Relaxed structures from a DFT study of the reaction Ge-O + HF → Ge-F + H-O of one molecule with one Ge-O bond in amorphous GeO2

They can include metastable forms, forms that only their symmetry keeps from distorting, and reference structures, such as a clean host or a free molecule. Many lattices were held, and may come from another functional. Learned potentials proposed many of the starting structures, and made any amorphous part.

A cell of the film (36 Ge and 72 O atoms), relaxed in r2SCAN+rVV10:
108
Lattice="11.4426 -0.0676 -0.373 -0.0677 12.4195 0.459 -0.3731 0.459 12.6983" pbc="T T T"
O 5.961 0.053 -0.011
Ge 0.896 6.266 0.202
O 10.012 7.978 0.711
Ge 9.805 11.547 0.734
O 3.022 10.3 0.831
Ge 11.019 1.753 0.885
O 0.982 2.798 0.857
O 9.582 2.764 1.028
O 6.058 7.014 1.303
Ge 6.959 0.109 1.425
Ge 7.41 5.894 1.362
O 7.117 4.214 1.633
O 11.007 10.709 1.709
O 8.626 12.264 1.81
O 0.916 6.077 1.971
Ge 8.192 2.909 2.103
O 6.952 1.667 2.214
O 1.545 8.738 2.17
Ge 9.408 7.966 2.359
Ge 2.695 10.007 2.544
O 8.472 6.506 2.618
O 8.6 9.493 2.557
O -0.032 0.972 2.779
O 6.265 11.223 2.867
Ge 0.913 7.419 3.107
O 4.077 9.325 3.333
O 10.788 7.764 3.406
O 1.991 11.345 3.426
Ge 0.25 11.674 3.444
O 8.944 3.201 3.659
Ge 7.405 10.151 3.66
O 6.592 8.768 4.305
O 1.931 7.431 4.538
O 6.897 4.89 4.646
Ge 4.898 8.499 4.617
O 11.084 10.897 4.554
O 4.793 6.746 4.724
O 8.177 11.095 4.904
Ge 8.176 3.781 5.109
O 0.773 5.276 5.681
Ge 6.013 5.954 5.708
Ge 9.737 11.087 5.673
O 7.398 2.398 5.86
O -0.157 2.701 5.856
O 9.834 0.228 5.994
O 9.373 4.608 6.11
Ge 1.282 6.897 6.088
O 1.272 0.377 6.224
Ge 11.093 4.213 6.211
O 4.579 9.165 6.209
O 7.136 7.089 6.434
O -0.186 7.673 6.605
Ge -0.19 1.212 6.774
O 9.76 9.874 6.931
O 5.22 5.075 7.008
O 2.097 10.02 7.106
O 2.594 7.214 7.213
O 4.815 2.2 7.341
Ge 6.577 2.087 7.359
Ge 3.339 8.799 7.38
Ge 10.497 8.423 7.558
O 6.978 0.416 7.682
Ge 1.933 11.632 7.766
O 11.094 1.589 8.105
Ge 7.54 7.356 8.117
O 9.277 7.353 8.21
O 0.227 4.389 8.251
O 3.441 12.234 8.399
Ge 3.761 1.458 8.53
O 6.99 3.351 8.534
O 2.343 2.466 8.559
Ge 5.897 4.745 8.599
O 6.836 8.882 8.606
O 3.989 8.825 8.999
O 0.717 11.531 9.027
Ge 0.729 2.913 9.078
O 6.86 6.107 9.164
O 0.164 8.747 9.269
O 8.58 11.11 9.548
O 4.5 4.483 9.63
Ge 5.533 9.25 9.714
Ge 7.089 12.014 9.667
Ge 0.648 10.191 10.142
O 5.728 10.961 10.051
O 4.391 1.265 10.153
O 7.228 0.858 10.438
O 0.522 3.149 10.784
O 8.845 8.549 10.763
O 2.218 10.066 10.91
Ge 9.24 10.252 10.921
O 10.944 10.611 11.006
Ge 5.77 1.452 11.216
O 5.648 8.418 11.249
Ge 4.543 4.213 11.375
O 5.914 3.145 11.676
O 10.4 6.229 11.837
O 3.128 3.335 11.949
Ge 1.444 3.816 12.117
Ge 9.128 7.404 12.067
O 1.606 5.563 12.172
O 4.8 5.722 12.173
O 10.349 0.999 12.324
O 0.715 8.377 12.336
O 7.693 6.492 12.42
O 8.536 10.982 12.351
Ge 4.842 7.443 12.452
Ge 2.178 9.367 12.53
O 3.266 8.035 12.848

A cell of the film with the gas or its products, at a minimum along the reaction's path (1 F, 36 Ge, 1 H and 72 O atoms), relaxed in r2SCAN+rVV10:
110
Lattice="11.4426 -0.0676 -0.373 -0.0677 12.4195 0.459 -0.3731 0.459 12.6983" pbc="T T T"
O 5.949 0.046 0.014
O 3.63 7.587 0.189
O 9.991 7.958 0.75
Ge 9.781 11.552 0.696
O 0.95 2.807 0.819
O 2.991 10.333 0.817
Ge 10.986 1.764 0.852
O 9.554 2.779 1.026
O 6.049 7.019 1.325
Ge 6.956 0.088 1.449
Ge 7.401 5.898 1.392
O 11.008 10.723 1.646
O 7.093 4.217 1.66
O 8.624 12.262 1.802
O 0.983 6.042 1.922
Ge 8.171 2.907 2.111
O 1.55 8.729 2.099
O 6.947 1.651 2.232
Ge 9.412 7.959 2.422
O 8.593 9.494 2.545
Ge 2.647 10.037 2.521
O -0.06 0.986 2.746
O 8.461 6.499 2.653
O 6.277 11.196 2.885
Ge 0.953 7.392 3.045
O 4.016 9.35 3.323
O 10.848 7.715 3.376
O 1.933 11.345 3.433
Ge 0.195 11.684 3.409
O 8.923 3.21 3.668
Ge 7.399 10.096 3.681
O 6.501 8.718 4.229
O 1.974 7.429 4.48
O 10.975 10.888 4.479
Ge 4.814 8.506 4.6
O 6.892 4.928 4.658
O 4.73 6.748 4.753
O 8.082 11.022 4.993
Ge 8.155 3.79 5.116
F 8.896 8.232 5.083
H 8.136 7.775 5.51
O 0.709 5.373 5.682
Ge 5.97 5.966 5.706
Ge 9.688 11.14 5.65
O 9.773 0.365 5.798
O -0.09 2.767 5.817
O 7.349 2.424 5.861
Ge 1.291 6.976 6.045
O 9.354 4.602 6.128
O 1.204 0.346 6.201
Ge 11.088 4.252 6.208
O 4.555 9.2 6.192
Ge 11.212 1.189 6.317
O 7.123 7.126 6.419
O -0.087 7.896 6.548
O 5.242 5.122 7.051
O 2.076 10.054 7.142
O 9.944 10.14 7.062
O 2.613 7.244 7.173
Ge 6.585 2.1 7.387
O 4.829 2.262 7.397
Ge 3.326 8.839 7.383
Ge 10.543 8.565 7.508
O 6.981 0.429 7.706
Ge 1.915 11.674 7.783
O 11.037 1.607 8.029
Ge 7.571 7.403 8.125
O 9.301 7.461 8.078
O 0.225 4.397 8.247
O 3.457 12.281 8.324
Ge 3.758 1.472 8.54
O 7.037 3.368 8.546
O 2.317 2.45 8.556
Ge 5.949 4.759 8.624
O 6.814 8.898 8.603
Ge 0.692 2.893 9.046
O 3.983 8.84 8.998
O 6.954 6.114 9.145
O 0.788 11.62 9.122
O 0.16 8.799 9.276
O 8.564 11.096 9.549
O 4.547 4.533 9.65
Ge 5.517 9.255 9.732
Ge 7.087 12.016 9.691
O 5.721 10.963 10.07
O 4.381 1.248 10.162
Ge 0.665 10.226 10.164
O 7.212 0.863 10.459
O 0.485 3.094 10.757
O 8.84 8.527 10.772
O 2.225 10.053 10.937
Ge 9.237 10.233 10.915
O 10.935 10.617 11.02
Ge 5.749 1.444 11.241
O 5.632 8.383 11.243
Ge 4.529 4.223 11.389
O 5.889 3.14 11.695
O 10.367 6.212 11.848
O 3.103 3.325 11.902
Ge 1.414 3.795 12.069
O 1.571 5.544 12.081
Ge 9.111 7.4 12.103
O 4.753 5.716 12.225
O 10.302 1.02 12.286
O 0.702 8.353 12.3
O 8.51 10.972 12.331
O 7.671 6.487 12.443
Ge 4.825 7.443 12.479
Ge 2.148 9.36 12.56
Ge 0.513 6.7 12.855

A cell of the film after the reaction (1 F, 36 Ge, 1 H and 72 O atoms), relaxed in r2SCAN+rVV10:
110
Lattice="11.4426 -0.0676 -0.373 -0.0677 12.4195 0.459 -0.3731 0.459 12.6983" pbc="T T T"
O 10.73 0.494 -0.328
O 5.928 0.028 0.04
O 3.015 10.271 0.727
O 0.969 2.793 0.828
Ge 9.769 11.527 0.785
Ge 11.017 1.744 0.894
O 9.57 2.738 1.048
O 10.086 7.871 0.975
O 6.01 6.958 1.363
Ge 6.916 0.073 1.49
Ge 7.42 5.905 1.482
O 7.121 4.209 1.685
O 10.915 10.68 1.817
O 8.589 12.281 1.826
O 1.176 6.049 1.948
Ge 8.176 2.88 2.121
O 1.472 8.784 2.145
O 6.917 1.653 2.242
O 8.329 9.387 2.217
Ge 2.669 10.011 2.434
Ge 9.372 7.981 2.653
O -0.001 0.981 2.792
O 8.395 6.507 2.796
O 6.267 11.163 2.924
Ge 0.974 7.393 3.059
O 4.08 9.288 3.19
O 2.022 11.366 3.333
O 10.887 7.559 3.461
Ge 0.278 11.683 3.453
Ge 7.538 10.114 3.598
O 8.941 3.167 3.679
F 8.895 8.639 4.447
O 2.026 7.472 4.504
O 6.434 8.942 4.493
O 4.802 6.727 4.62
Ge 4.649 8.472 4.588
O 11.184 10.923 4.6
O 6.891 4.855 4.687
O 8.248 11.222 4.744
Ge 8.172 3.73 5.13
H 6.939 8.408 5.179
Ge 9.758 11.156 5.614
O 0.639 5.442 5.667
Ge 5.957 5.925 5.678
O 9.863 0.347 5.846
O -0.034 2.792 5.805
O 7.372 2.346 5.85
Ge 1.236 7.035 6.032
O 1.313 0.409 6.231
Ge 11.097 4.263 6.21
O 9.349 4.544 6.162
O 4.385 9.166 6.16
O 6.977 7.217 6.353
O -0.092 8.045 6.503
Ge -0.156 1.285 6.69
O 5.175 5.101 7.005
O 9.69 10.056 6.971
O 2.524 7.221 7.226
O 2.049 10.032 7.299
Ge 6.615 2.05 7.384
O 4.855 2.193 7.391
Ge 10.454 8.572 7.481
Ge 3.274 8.789 7.466
O 7.04 0.393 7.733
Ge 1.921 11.692 7.833
O 11.075 1.661 8.017
Ge 7.546 7.382 8.038
O 9.278 7.365 7.972
O 0.28 4.432 8.232
O 3.456 12.246 8.432
O 7.04 3.37 8.492
Ge 3.782 1.465 8.571
O 2.356 2.463 8.565
Ge 5.908 4.727 8.57
O 6.9 8.898 8.608
Ge 0.736 2.932 9.046
O 4.079 8.711 9.005
O 6.894 6.107 9.053
O 0.689 11.648 9.082
O -0.002 8.844 9.291
O 4.538 4.454 9.623
O 8.6 11.053 9.602
Ge 5.595 9.213 9.738
Ge 7.124 11.98 9.72
Ge 0.605 10.256 10.133
O 5.741 10.931 10.056
O 4.397 1.246 10.193
O 7.228 0.828 10.487
O 0.515 3.111 10.757
O 2.213 10.025 10.797
O 8.932 8.508 10.902
Ge 9.281 10.22 10.986
O 10.976 10.642 11.073
Ge 5.769 1.419 11.269
O 5.741 8.37 11.26
Ge 4.554 4.187 11.374
O 5.922 3.119 11.696
O 3.128 3.309 11.923
O 10.407 6.204 11.972
Ge 1.439 3.791 12.084
O 1.609 5.536 12.081
O 4.819 5.699 12.149
Ge 9.181 7.422 12.277
O 0.74 8.344 12.305
Ge 2.208 9.33 12.418
O 8.534 10.975 12.372
O 7.71 6.53 12.548
Ge 4.903 7.409 12.462
O 3.31 8.023 12.749
Ge 0.579 6.693 12.894

A cell of the film after the gas was taken out (36 Ge and 72 O atoms), relaxed in r2SCAN+rVV10:
108
Lattice="11.4426 -0.0676 -0.373 -0.0677 12.4195 0.459 -0.3731 0.459 12.6983" pbc="T T T"
O 5.955 0.081 -0.025
O 10.001 7.985 0.696
Ge 9.799 11.556 0.723
O 3 10.315 0.827
Ge 11.015 1.76 0.882
O 0.984 2.801 0.861
O 9.578 2.772 1.023
O 6.062 7.032 1.297
Ge 6.951 0.124 1.412
Ge 7.405 5.9 1.354
O 7.11 4.221 1.624
O 10.99 10.715 1.708
O 8.618 12.277 1.793
O 0.886 6.083 1.965
Ge 8.188 2.919 2.098
O 6.95 1.675 2.213
O 1.541 8.735 2.162
Ge 9.398 7.976 2.345
O 8.582 9.499 2.542
Ge 2.679 10.014 2.539
O 8.473 6.509 2.606
O -0.045 0.979 2.778
O 6.254 11.232 2.843
Ge 0.897 7.424 3.102
O 4.067 9.342 3.329
O 10.775 7.786 3.397
O 1.971 11.345 3.428
Ge 0.232 11.681 3.445
Ge 7.394 10.168 3.646
O 8.936 3.223 3.653
O 6.585 8.791 4.307
O 1.915 7.427 4.532
O 6.883 4.909 4.635
Ge 4.89 8.521 4.614
O 11.069 10.915 4.561
O 4.783 6.768 4.721
O 8.168 11.134 4.873
Ge 8.163 3.803 5.101
O 11.239 2.644 5.497
O 0.763 5.282 5.701
Ge 6.004 5.973 5.701
Ge 9.714 11.102 5.67
O 7.391 2.417 5.854
O 9.813 0.226 6.023
O 9.354 4.635 6.107
Ge 1.267 6.909 6.088
O 1.254 0.409 6.23
Ge 11.069 4.227 6.224
O 4.568 9.188 6.204
Ge 11.225 1.156 6.417
O 7.13 7.107 6.426
O -0.2 7.698 6.589
O 9.702 9.865 6.906
O 5.215 5.09 7
O 2.087 10.049 7.098
O 2.578 7.242 7.21
Ge 6.564 2.102 7.349
O 4.801 2.216 7.319
Ge 3.326 8.826 7.375
Ge 10.479 8.44 7.545
O 6.961 0.431 7.677
Ge 1.92 11.659 7.763
O 11.084 1.599 8.122
Ge 7.538 7.372 8.108
O 9.274 7.358 8.206
O 0.199 4.4 8.265
O 3.427 12.255 8.399
Ge 3.752 1.483 8.518
O 6.973 3.36 8.531
O 2.334 2.493 8.557
Ge 5.89 4.762 8.592
O 6.831 8.897 8.595
O 3.983 8.853 8.992
O 0.702 11.551 9.022
Ge 0.719 2.927 9.086
O 6.859 6.122 9.154
O 0.151 8.772 9.25
O 8.575 11.125 9.539
O 4.492 4.514 9.625
Ge 5.532 9.264 9.706
Ge 7.085 12.031 9.663
O 4.399 1.292 10.134
Ge 0.638 10.208 10.134
O 5.73 10.973 10.057
O 7.231 0.877 10.431
O 0.517 3.158 10.792
O 8.829 8.559 10.752
O 2.207 10.08 10.901
Ge 9.229 10.261 10.912
O 10.934 10.617 11.002
Ge 5.772 1.479 11.202
O 5.649 8.42 11.234
Ge 4.538 4.236 11.369
O 5.915 3.172 11.661
O 10.39 6.24 11.819
O 3.127 3.349 11.942
Ge 1.442 3.824 12.122
Ge 9.115 7.411 12.054
O 1.599 5.572 12.177
O 4.788 5.737 12.184
O 10.352 1.007 12.319
O 0.714 8.382 12.325
O 8.527 10.991 12.342
O 7.684 6.494 12.408
Ge 4.842 7.46 12.448
Ge 2.172 9.38 12.521
O 3.27 8.059 12.842
Ge 0.508 6.734 12.894

A cell of the film with the gas or its products, at a minimum along the reaction's path (1 F, 36 Ge, 1 H and 72 O atoms), relaxed in r2SCAN+rVV10:
110
Lattice="11.9924 -0.0531 -0.4534 -0.0619 13.0124 -0.0189 -0.4539 0.0146 11.75" pbc="T T T"
O 10.174 2.869 -0.325
Ge 10.548 12.745 -0.298
Ge 7.834 6.214 -0.225
Ge 1.106 11.476 0.127
O 6.118 6.488 0.153
O 6.101 2.294 0.41
Ge 11.717 3.356 0.383
O 11.44 5.114 0.493
O 4.596 12.796 0.519
O 11.741 0.766 0.631
O 9.116 12.652 0.696
O 4.511 10.037 0.986
Ge 8.375 11.082 0.968
H 2.678 4.44 1.092
O 8.662 5.614 1.166
F 1.989 4.927 1.54
Ge 5.174 11.537 1.591
Ge 10.338 5.78 1.684
O 4.248 4.167 1.755
O 9.582 10.159 1.837
Ge 5.604 3.018 1.906
O 6.895 11.348 1.858
O 1.297 11.727 1.859
O 10.583 7.489 1.99
O 2.525 1.181 2.138
Ge 0.944 0.39 2.3
O -0.008 2.866 2.508
O 6.937 4.006 2.458
Ge 9.555 8.681 2.77
O 7.835 8.328 2.91
O 5.143 1.805 3.11
O 4.436 12.047 3.095
O 10.478 4.913 3.214
Ge 3.816 0.665 3.255
Ge 3.666 4.788 3.32
Ge 11.179 3.321 3.526
O 3.074 6.427 3.53
O 0.367 0.474 3.949
O 2.66 3.513 3.986
O 5.272 8.096 3.957
O 9.855 2.278 4.053
Ge 6.763 4.623 4.107
Ge 6.955 7.804 4.342
O 10.237 9.026 4.342
O 5.058 4.8 4.413
O 7.524 6.139 4.551
Ge 3.843 7.436 4.758
O 1.432 11.12 4.795
O 3.087 0.568 4.863
O 7.385 3.31 5.05
Ge 1.437 12.835 5.12
O 2.592 8.588 5.193
O 0.25 3.26 5.37
Ge 9.016 2.86 5.475
Ge 1.942 3.645 5.57
Ge 10.983 8.345 5.758
O 7.372 8.76 5.758
O -0.192 6.859 5.982
Ge 1.775 9.906 6.008
O 9.928 4.226 6.125
O 2.114 5.31 6.066
O 4.455 6.695 6.243
O 0.97 0.332 6.721
O 8.62 1.751 6.777
O 2.65 2.701 6.848
O 0.247 9.483 6.763
O 9.826 8.069 7.039
Ge 1.002 6.195 7.081
O 2.627 10.803 7.239
O 5.855 1.454 7.343
Ge 8.103 8.282 7.277
O 7.014 4.116 7.564
Ge 2 1.334 7.733
Ge 7.278 2.378 7.758
Ge 10.571 4.428 7.75
Ge 3.861 7.26 7.785
O 4.544 8.878 7.821
O 7.187 6.902 7.887
O 2.088 7.315 7.912
O 5.303 11.617 7.872
O 0.204 5.124 8.222
Ge 4.013 10.476 8.254
Ge 5.06 0.27 8.352
O 3.322 0.397 8.373
Ge 7.73 5.375 8.549
O 10.586 2.93 8.646
O 9.484 5.506 8.598
O 7.94 9.467 8.563
O 1.059 1.889 9.084
O 4.532 6.374 9.158
O 7.819 2.25 9.423
Ge 9.519 2.198 9.821
O 9.979 0.51 9.914
O 3.62 10.748 9.938
O 5.605 0.576 9.988
O 7.255 5.087 10.205
Ge 7.424 9.086 10.194
O 5.698 8.812 10.295
Ge 4.791 7.333 10.624
Ge 1.485 1.63 10.766
O 3.18 2.079 10.942
O 8.206 7.695 10.953
O 3.225 7.987 11.047
O 1.269 12.912 11.013
O 7.708 10.559 11.068
O 10.918 11.246 11.114
Ge 4.627 1.165 11.298
Ge 3.131 9.728 11.28
O 1.412 10 11.441
O 0.655 2.939 11.619

A cell of the film with the gas or its products, at a minimum along the reaction's path (1 F, 36 Ge, 1 H and 72 O atoms), relaxed in r2SCAN+rVV10:
110
Lattice="11.9924 -0.0531 -0.4534 -0.0619 13.0124 -0.0189 -0.4539 0.0146 11.75" pbc="T T T"
O 10.198 2.935 -0.343
Ge 10.568 12.712 -0.34
Ge 7.827 6.167 -0.232
Ge 1.164 11.493 0.138
O 6.138 6.38 0.256
O 6.086 2.408 0.389
Ge 11.749 3.304 0.407
H 3.956 4.95 0.506
O 11.7 0.769 0.624
O 11.647 5.074 0.629
O 9.108 12.567 0.598
O 4.653 12.881 0.579
O 8.773 5.461 1.036
O 4.592 10.073 1.006
Ge 8.322 11.035 0.95
Ge 5.211 11.584 1.621
Ge 10.386 5.723 1.68
O 4.14 4.25 1.778
O 9.546 10.081 1.767
Ge 5.549 3.103 1.883
O 6.928 11.427 1.937
O 1.264 11.754 1.877
O 10.558 7.434 2.007
O 2.489 1.206 2.128
Ge 0.905 0.418 2.309
O 6.839 4.137 2.447
O 0.001 2.792 2.537
Ge 9.519 8.637 2.754
O 7.801 8.274 2.904
O 5.077 1.902 3.083
O 4.437 12.101 3.109
Ge 3.792 0.708 3.232
O 10.459 4.847 3.214
Ge 3.663 4.793 3.413
Ge 11.169 3.262 3.543
O 3.076 6.436 3.521
O 0.347 0.473 3.968
O 2.557 3.567 3.98
O 5.235 8.111 3.963
O 9.849 2.221 4.073
Ge 6.736 4.627 4.145
O 10.182 9.021 4.324
Ge 6.917 7.818 4.358
O 5.027 4.704 4.505
O 7.458 6.148 4.612
O 3.075 0.651 4.849
Ge 3.799 7.477 4.768
O 1.507 11.165 4.818
O 7.392 3.27 4.986
Ge 1.449 12.878 5.13
O 2.526 8.609 5.17
O 0.219 3.212 5.406
Ge 9.01 2.839 5.479
Ge 1.891 3.666 5.601
O 11.724 6.853 5.592
Ge 10.922 8.405 5.776
O 7.333 8.803 5.751
O 2.03 5.348 6.04
Ge 1.756 9.931 6.032
O 9.901 4.224 6.118
O 4.392 6.692 6.235
O 0.989 0.363 6.736
O 0.19 9.559 6.73
O 8.608 1.736 6.782
O 2.641 2.749 6.873
Ge 0.967 6.246 7.101
O 9.767 8.207 7.076
Ge 8.029 8.32 7.291
O 2.585 10.761 7.324
O 5.853 1.449 7.357
O 7.015 4.099 7.515
Ge 10.55 4.446 7.742
Ge 2.006 1.368 7.757
Ge 7.275 2.37 7.768
O 7.148 6.877 7.789
Ge 3.856 7.265 7.803
O 4.567 8.874 7.766
O 2.071 7.373 7.892
O 5.284 11.621 7.851
O 0.182 5.145 8.224
Ge 4.028 10.451 8.265
Ge 5.059 0.265 8.367
O 3.325 0.424 8.393
Ge 7.693 5.38 8.504
O 10.582 2.943 8.629
O 9.448 5.513 8.586
O 7.769 9.436 8.619
O 1.063 1.907 9.112
O 4.448 6.301 9.139
O 7.826 2.279 9.434
Ge 9.53 2.219 9.821
O 9.989 0.531 9.901
O 5.63 0.575 9.998
O 3.724 10.715 9.966
O 7.164 5.112 10.143
Ge 7.229 8.986 10.233
O 5.55 8.546 10.324
Ge 4.611 7.05 10.749
Ge 1.53 1.654 10.785
O 3.221 2.11 10.92
O 8.161 7.678 10.983
O 1.325 12.941 11.048
O 7.405 10.477 11.12
O 10.986 11.248 11.059
O 3.159 7.952 11.168
Ge 4.666 1.208 11.297
Ge 3.219 9.696 11.307
F 3.385 5.38 11.357
O 1.506 10.04 11.469
O 0.706 2.939 11.669

A cell of the film after the reaction (1 F, 36 Ge, 1 H and 72 O atoms), relaxed in r2SCAN+rVV10:
110
Lattice="11.9924 -0.0531 -0.4534 -0.0619 13.0124 -0.0189 -0.4539 0.0146 11.75" pbc="T T T"
Ge 10.632 12.784 -0.304
Ge 7.827 6.183 -0.214
O 1.229 2.957 -0.011
O 6.116 6.494 0.173
Ge 1.166 11.483 0.192
Ge 11.783 3.444 0.395
O 6.177 2.033 0.495
O 11.509 5.202 0.485
O 4.504 12.664 0.504
O 9.125 12.7 0.571
O 11.781 0.787 0.698
Ge 8.399 11.134 0.909
H 3.541 3.582 0.999
O 4.583 9.951 1.033
O 8.701 5.587 1.154
O 4.204 3.906 1.647
Ge 10.376 5.878 1.646
Ge 5.186 11.486 1.613
O 6.924 11.449 1.792
Ge 5.659 2.83 1.94
F 2.033 4.912 1.884
O 10.52 7.607 1.88
O 9.593 10.274 1.859
O 1.336 11.734 1.927
O 2.572 1.171 2.236
O 6.889 3.98 2.348
Ge 0.974 0.394 2.367
O -0.076 2.935 2.528
Ge 9.519 8.765 2.741
O 7.783 8.475 2.873
Ge 3.309 4.886 3.113
O 4.473 11.995 3.131
O 5.182 1.736 3.226
O 10.556 5.102 3.216
Ge 3.841 0.6 3.353
Ge 11.135 3.465 3.532
O 2.852 6.541 3.595
Ge 6.611 4.751 3.928
O 4.914 5.105 3.937
O 5.197 8.182 3.947
O 0.395 0.503 4.013
O 9.726 2.508 3.988
O 2.742 3.495 4.06
Ge 6.89 7.891 4.279
O 10.208 9.024 4.324
O 7.45 6.216 4.379
Ge 3.81 7.432 4.755
O 1.396 11.115 4.882
O 3.114 0.488 4.956
O 7.193 3.503 4.992
Ge 1.425 12.826 5.201
O 2.638 8.62 5.338
Ge 8.84 3.064 5.393
O 0.203 3.356 5.376
Ge 1.922 3.655 5.582
Ge 10.958 8.306 5.718
O 7.339 8.755 5.747
O -0.129 6.879 5.898
O 9.775 4.402 6.084
O 2.138 5.293 6.137
Ge 1.727 9.892 6.095
O 4.473 6.671 6.22
O 8.53 1.843 6.614
O 0.945 0.328 6.798
O 0.171 9.464 6.795
O 2.593 2.682 6.859
O 9.784 7.906 6.956
Ge 1.001 6.225 7.071
Ge 8.08 8.215 7.24
O 5.856 1.407 7.365
O 2.522 10.763 7.385
O 6.951 4.06 7.62
Ge 10.505 4.483 7.686
Ge 1.967 1.349 7.797
Ge 7.282 2.333 7.763
Ge 3.867 7.233 7.763
O 4.545 8.854 7.831
O 5.233 11.592 7.825
O 7.158 6.843 7.852
O 2.095 7.311 7.933
O 0.118 5.213 8.2
Ge 3.985 10.433 8.286
Ge 5.031 0.233 8.353
O 10.586 2.9 8.431
O 3.303 0.443 8.46
O 7.982 9.396 8.538
Ge 7.673 5.333 8.576
O 9.426 5.421 8.697
O 4.537 6.351 9.146
O 1.089 1.942 9.178
O 7.928 2.135 9.383
Ge 9.645 2.211 9.733
O 10.197 0.556 9.901
O 5.607 0.485 9.992
O 3.686 10.728 9.988
O 7.166 5.057 10.225
Ge 7.458 9.04 10.173
O 5.73 8.781 10.278
Ge 4.807 7.311 10.608
Ge 1.528 1.645 10.846
O 8.221 7.635 10.926
O 3.246 7.969 11.044
O 7.756 10.514 11.043
O 3.235 2.069 11.082
O 1.308 12.928 11.074
O 10.982 11.264 11.16
Ge 4.631 1.024 11.319
O 9.851 2.977 11.3
Ge 3.182 9.702 11.322
O 1.472 10.008 11.509

A cell of the film with the gas or its products, at a minimum along the reaction's path (1 F, 36 Ge, 1 H and 72 O atoms), relaxed in r2SCAN+rVV10:
110
Lattice="11.8712 0.3366 -0.1429 0.3368 11.5012 -0.1644 -0.1429 -0.1642 11.8324" pbc="T T T"
O 2.417 9.703 -0.152
O 8.294 4.233 -0.144
Ge 5.822 9.537 -0.139
O 5.664 3.463 -0.005
F 2.794 4.871 0.214
O 10.571 2.612 0.311
Ge 3.134 8.19 0.284
O 3.227 2.203 0.452
Ge 8.893 5.713 0.653
O 7.348 9.564 0.671
O 4.792 8.449 0.77
O 7.85 1.778 0.992
Ge 11.968 11.301 1.007
Ge 6.509 2.843 1.38
O 1.068 3.512 1.422
O 1.068 0.576 1.515
Ge 11.227 3.711 1.54
O 7.625 6.554 1.522
O 10.271 5.178 1.643
O 2.41 7.358 1.621
Ge 2.01 2.036 1.691
O 10.436 11.731 1.703
O 4.788 5.736 2.012
O 0.343 9.498 2.112
O 9.453 8.811 2.195
O 5.407 1.872 2.325
Ge 7.894 9.584 2.338
Ge 8.621 0.965 2.352
O 7.105 4.066 2.496
Ge 6.469 5.68 2.57
Ge 3.487 6.637 2.81
O 7.928 11.247 2.849
Ge 10.975 9.131 3.005
O 11.408 2.894 3.087
O 2.773 1.826 3.266
O 11.493 7.482 3.329
O 6.881 9.053 3.64
O 8.802 2.025 3.728
Ge 4.414 2.254 3.704
O 2.243 5.78 3.74
O 4.253 7.969 3.661
O 4.391 3.96 4.204
O 6.576 6.327 4.194
Ge 10.285 2.685 4.377
Ge 5.836 7.922 4.41
Ge 0.992 6.781 4.477
O 10.635 10.076 4.469
O 1.729 8.35 4.842
O 5.1 1.429 5.111
O 9.84 4.241 5.074
O 11.009 1.663 5.606
O 7.082 3.537 5.582
Ge 3.838 4.404 5.82
O 0.274 6.087 5.929
O 3.943 6.148 5.861
O 2.164 4.014 6.087
O 5.619 8.348 6.098
Ge 10.469 9.812 6.201
Ge 5.943 2.411 6.32
Ge 8.579 4.101 6.285
Ge 1.777 9.085 6.422
O 2.354 10.729 6.385
O 9.381 8.439 6.465
O 12.018 9.422 6.931
O 4.748 3.51 7.025
Ge 1.061 4.981 7.032
O 8.303 5.69 6.951
Ge 4.404 7.411 6.978
O 9.864 11.294 6.968
Ge 10.202 1.432 7.161
O 9.021 2.75 7.369
O 6.668 1.31 7.472
O 2.968 8.292 7.477
Ge 9.066 7.136 7.596
O 2.082 1.645 7.713
O 0.035 3.771 7.755
Ge 2.489 -0.024 8.071
O 1.897 5.902 8.284
O 5.17 6.623 8.319
O 4.435 10.905 8.363
O 11.308 1.574 8.513
O 10.522 6.681 8.479
Ge 0.766 2.397 8.614
O 7.912 7.679 8.788
Ge 7.163 1.786 9.101
O 6.697 3.489 9.204
O 1.805 11.071 9.306
Ge 6.37 7.21 9.447
O 0.785 8.375 9.537
Ge 1.434 6.763 9.728
O 3.884 1.683 9.792
O 8.758 1.736 9.878
O 10.277 4.168 9.879
Ge 4.714 0.181 10.007
O 6.433 0.506 10.046
O 3.944 4.281 9.995
Ge 10.544 5.892 10.059
O 5.819 8.739 10.07
O 1.369 2.958 10.162
Ge 5.659 4.292 10.371
Ge 1.141 9.877 10.368
O 6.343 5.901 10.63
O 0.316 5.847 10.726
O 2.897 6.867 10.75
Ge 3.045 2.915 10.753
Ge 9.357 3.034 10.873
O 11.622 10.817 11.111
O 9.403 6.583 11.216
O 4.836 10.879 11.394
H 2.857 5.492 11.493
